Relaxed structures from a DFT study of PH3 adsorbed on Ge(100)-(2×1), with one Cl on each dimer atom

They can include metastable forms and reference structures, such as a clean host or a free molecule. Learned potentials proposed many of the starting structures, and made any amorphous part.

A slab (Cl8Ge56H19P), relaxed in r2SCAN+rVV10 with the first 32 atoms held:
84
Lattice="11.3135 0 0 0 11.3135 0 0 0 28" pbc="T T F"
H 3.676 0.848 5.005
H 9.331 0.846 5
H 4.809 1.98 5.005
H 10.467 1.982 5
H 0.846 3.675 5
H 6.505 3.676 5.005
H 1.982 4.811 5
H 7.637 4.809 5.005
H 3.675 6.503 5
H 9.333 6.505 5.005
H 4.811 7.639 5
H 10.465 7.637 5.005
H 0.848 9.333 5.005
H 6.503 9.331 5
H 1.98 10.465 5.005
H 7.639 10.467 5
Ge 2.828 0 5.937
Ge 8.485 0 5.937
Ge 0 2.828 5.937
Ge 5.657 2.828 5.937
Ge 2.828 5.657 5.937
Ge 8.485 5.657 5.937
Ge 0 8.485 5.937
Ge 5.657 8.485 5.937
Ge 1.414 1.414 7.351
Ge 7.071 1.414 7.351
Ge 4.243 4.243 7.351
Ge 9.899 4.243 7.351
Ge 1.414 7.071 7.351
Ge 7.071 7.071 7.351
Ge 4.243 9.899 7.351
Ge 9.899 9.899 7.351
Ge 11.294 0.019 8.757
Ge 2.809 2.848 8.757
Ge 8.505 2.809 8.757
Ge 0.019 5.638 8.758
Ge 5.638 5.676 8.758
Ge 2.848 8.466 8.758
Ge 8.466 8.504 8.758
Ge 5.676 11.294 8.758
Ge 4.242 1.414 10.093
Ge 7.072 4.243 10.093
Ge 9.899 7.071 10.094
Ge 1.414 9.9 10.093
Ge 9.9 1.414 10.242
Ge 1.414 4.242 10.243
Ge 4.243 7.071 10.242
Ge 7.071 9.899 10.243
Ge 2.828 0 11.467
Ge 5.657 2.828 11.466
Ge 8.485 5.656 11.468
Ge 0 8.485 11.467
Ge 8.486 0 11.696
Ge 0 2.828 11.697
Ge 2.828 5.657 11.696
Ge 5.657 8.486 11.697
Ge 1.477 1.351 13.01
Ge 7.009 1.478 13.008
Ge 4.306 4.18 13.007
Ge 9.837 4.305 13.01
Ge 7.135 7.009 13.01
Ge 1.352 7.134 13.009
Ge 9.964 9.837 13.01
Ge 4.179 9.962 13.009
Ge 5.134 0.524 14.259
Ge 3.35 2.308 14.262
Ge 7.963 3.351 14.263
Ge 6.179 5.135 14.261
Ge 10.793 6.178 14.262
Ge 9.01 7.962 14.261
Ge 2.307 9.006 14.264
Ge 0.524 10.79 14.264
Cl 5.66 0.01 16.282
Cl 2.832 2.826 16.283
Cl 8.481 2.831 16.285
Cl 5.644 5.652 16.281
Cl 11.312 5.66 16.283
Cl 2.84 8.477 16.279
Cl 8.487 8.478 16.284
Cl 0.001 11.31 16.285
H 5.774 8.752 17.827
P 5.466 7.978 18.975
H 6.789 7.476 19.085
H 5.714 9.054 19.867

A slab (Cl8Ge56H19P), relaxed in r2SCAN+rVV10 with the first 32 atoms held:
84
Lattice="11.3135 0 0 0 11.3135 0 0 0 28" pbc="T T F"
H 3.676 0.848 5.005
H 9.331 0.846 5
H 4.809 1.98 5.005
H 10.467 1.982 5
H 0.846 3.675 5
H 6.505 3.676 5.005
H 1.982 4.811 5
H 7.637 4.809 5.005
H 3.675 6.503 5
H 9.333 6.505 5.005
H 4.811 7.639 5
H 10.465 7.637 5.005
H 0.848 9.333 5.005
H 6.503 9.331 5
H 1.98 10.465 5.005
H 7.639 10.467 5
Ge 2.828 0 5.937
Ge 8.485 0 5.937
Ge 0 2.828 5.937
Ge 5.657 2.828 5.937
Ge 2.828 5.657 5.937
Ge 8.485 5.657 5.937
Ge 0 8.485 5.937
Ge 5.657 8.485 5.937
Ge 1.414 1.414 7.351
Ge 7.071 1.414 7.351
Ge 4.243 4.243 7.351
Ge 9.899 4.243 7.351
Ge 1.414 7.071 7.351
Ge 7.071 7.071 7.351
Ge 4.243 9.899 7.351
Ge 9.899 9.899 7.351
Ge 11.294 0.019 8.757
Ge 2.809 2.848 8.757
Ge 8.504 2.809 8.757
Ge 0.019 5.638 8.757
Ge 5.637 5.676 8.757
Ge 2.848 8.466 8.757
Ge 8.466 8.504 8.757
Ge 5.676 11.294 8.757
Ge 4.243 1.414 10.092
Ge 7.07 4.242 10.093
Ge 9.9 7.071 10.093
Ge 1.414 9.899 10.093
Ge 9.899 1.414 10.242
Ge 1.415 4.243 10.242
Ge 4.242 7.071 10.242
Ge 7.071 9.899 10.242
Ge 2.828 0 11.465
Ge 5.656 2.828 11.467
Ge 8.485 5.657 11.466
Ge 0 8.485 11.467
Ge 8.485 0 11.696
Ge 0 2.828 11.695
Ge 2.828 5.657 11.697
Ge 5.657 8.485 11.696
Ge 1.478 1.352 13.006
Ge 7.008 1.477 13.008
Ge 4.306 4.179 13.009
Ge 9.836 4.306 13.006
Ge 7.134 7.008 13.008
Ge 1.35 7.133 13.009
Ge 9.962 9.836 13.009
Ge 4.18 9.962 13.007
Ge 5.135 0.522 14.261
Ge 3.351 2.305 14.261
Ge 7.965 3.35 14.26
Ge 6.182 5.133 14.258
Ge 10.79 6.178 14.262
Ge 9.008 7.962 14.262
Ge 2.304 9.01 14.258
Ge 0.521 10.793 14.26
Cl 0.004 0 16.281
Cl 5.654 0.002 16.282
Cl 2.816 2.819 16.281
Cl 8.485 2.832 16.281
Cl 0.001 5.646 16.278
Cl 5.659 5.65 16.281
Cl 2.826 8.495 16.282
Cl 8.486 8.482 16.282
H 2.944 5.877 17.746
P 2.61 5.208 18.949
H 3.942 4.769 19.168
H 2.781 6.374 19.741

A slab (Cl8Ge56H19P), relaxed in r2SCAN+rVV10 with the first 32 atoms held:
84
Lattice="11.3135 0 0 0 11.3135 0 0 0 28" pbc="T T F"
H 3.676 0.848 5.005
H 9.331 0.846 5
H 4.809 1.98 5.005
H 10.467 1.982 5
H 0.846 3.675 5
H 6.505 3.676 5.005
H 1.982 4.811 5
H 7.637 4.809 5.005
H 3.675 6.503 5
H 9.333 6.505 5.005
H 4.811 7.639 5
H 10.465 7.637 5.005
H 0.848 9.333 5.005
H 6.503 9.331 5
H 1.98 10.465 5.005
H 7.639 10.467 5
Ge 2.828 0 5.937
Ge 8.485 0 5.937
Ge 0 2.828 5.937
Ge 5.657 2.828 5.937
Ge 2.828 5.657 5.937
Ge 8.485 5.657 5.937
Ge 0 8.485 5.937
Ge 5.657 8.485 5.937
Ge 1.414 1.414 7.351
Ge 7.071 1.414 7.351
Ge 4.243 4.243 7.351
Ge 9.899 4.243 7.351
Ge 1.414 7.071 7.351
Ge 7.071 7.071 7.351
Ge 4.243 9.899 7.351
Ge 9.899 9.899 7.351
Ge 11.294 0.019 8.757
Ge 2.809 2.848 8.757
Ge 8.504 2.809 8.757
Ge 0.019 5.638 8.758
Ge 5.638 5.676 8.758
Ge 2.848 8.466 8.757
Ge 8.466 8.504 8.758
Ge 5.676 11.294 8.757
Ge 4.243 1.414 10.093
Ge 7.071 4.243 10.094
Ge 9.899 7.071 10.094
Ge 1.414 9.899 10.093
Ge 9.899 1.414 10.242
Ge 1.414 4.242 10.242
Ge 4.243 7.071 10.242
Ge 7.071 9.899 10.243
Ge 2.828 0 11.466
Ge 5.657 2.828 11.467
Ge 8.485 5.657 11.468
Ge 0 8.485 11.467
Ge 8.485 0 11.696
Ge 0 2.829 11.697
Ge 2.828 5.657 11.696
Ge 5.657 8.485 11.697
Ge 1.478 1.351 13.008
Ge 7.008 1.478 13.009
Ge 4.306 4.18 13.008
Ge 9.836 4.306 13.01
Ge 7.134 7.008 13.01
Ge 1.351 7.133 13.008
Ge 9.962 9.836 13.009
Ge 4.18 9.963 13.008
Ge 5.133 0.524 14.261
Ge 3.35 2.308 14.262
Ge 7.963 3.351 14.264
Ge 6.179 5.134 14.263
Ge 10.792 6.179 14.264
Ge 9.008 7.963 14.263
Ge 2.306 9.007 14.26
Ge 0.522 10.791 14.26
Cl 0.007 0.001 16.282
Cl 5.655 0.003 16.282
Cl 2.826 2.826 16.282
Cl 8.485 2.828 16.283
Cl 0 5.658 16.283
Cl 5.655 5.655 16.283
Cl 2.826 8.487 16.281
Cl 8.489 8.486 16.283
H 3.01 11.285 18.011
H 1.694 10.151 19.112
P 2.208 0.159 19.165
H 3.258 11.109 20.048

A slab (Cl8Ge56H19P), relaxed in r2SCAN+rVV10 with the first 32 atoms held:
84
Lattice="11.3135 0 0 0 11.3135 0 0 0 28" pbc="T T F"
H 3.676 0.848 5.005
H 9.331 0.846 5
H 4.809 1.98 5.005
H 10.467 1.982 5
H 0.846 3.675 5
H 6.505 3.676 5.005
H 1.982 4.811 5
H 7.637 4.809 5.005
H 3.675 6.503 5
H 9.333 6.505 5.005
H 4.811 7.639 5
H 10.465 7.637 5.005
H 0.848 9.333 5.005
H 6.503 9.331 5
H 1.98 10.465 5.005
H 7.639 10.467 5
Ge 2.828 0 5.937
Ge 8.485 0 5.937
Ge 0 2.828 5.937
Ge 5.657 2.828 5.937
Ge 2.828 5.657 5.937
Ge 8.485 5.657 5.937
Ge 0 8.485 5.937
Ge 5.657 8.485 5.937
Ge 1.414 1.414 7.351
Ge 7.071 1.414 7.351
Ge 4.243 4.243 7.351
Ge 9.899 4.243 7.351
Ge 1.414 7.071 7.351
Ge 7.071 7.071 7.351
Ge 4.243 9.899 7.351
Ge 9.899 9.899 7.351
Ge 11.294 0.019 8.757
Ge 2.809 2.848 8.757
Ge 8.504 2.809 8.757
Ge 0.019 5.637 8.757
Ge 5.638 5.676 8.757
Ge 2.848 8.466 8.757
Ge 8.466 8.504 8.757
Ge 5.676 11.294 8.757
Ge 4.243 1.415 10.092
Ge 7.07 4.242 10.093
Ge 9.899 7.071 10.093
Ge 1.414 9.899 10.093
Ge 9.899 1.414 10.242
Ge 1.415 4.242 10.242
Ge 4.243 7.071 10.242
Ge 7.072 9.899 10.242
Ge 2.829 0.001 11.465
Ge 5.657 2.828 11.467
Ge 8.485 5.656 11.466
Ge 0.001 8.485 11.467
Ge 8.485 0 11.696
Ge 0 2.828 11.695
Ge 2.829 5.656 11.696
Ge 5.658 8.485 11.696
Ge 1.478 1.352 13.007
Ge 7.008 1.477 13.009
Ge 4.306 4.179 13.009
Ge 9.836 4.305 13.006
Ge 7.135 7.007 13.008
Ge 1.352 7.133 13.008
Ge 9.963 9.836 13.009
Ge 4.181 9.963 13.006
Ge 5.135 0.522 14.261
Ge 3.351 2.305 14.263
Ge 7.964 3.35 14.262
Ge 6.18 5.134 14.263
Ge 10.793 6.176 14.26
Ge 9.009 7.96 14.261
Ge 2.308 9.008 14.259
Ge 0.524 10.791 14.26
Cl 0.006 0 16.281
Cl 5.655 -0.001 16.281
Cl 2.83 2.824 16.283
Cl 8.486 2.829 16.282
Cl 0.005 5.65 16.277
Cl 5.659 5.655 16.282
Cl 2.837 8.486 16.279
Cl 8.487 8.481 16.282
H 11.159 8.526 17.945
P 0.615 8.265 19.108
H 1.051 9.612 19.211
H 10.826 8.476 19.977
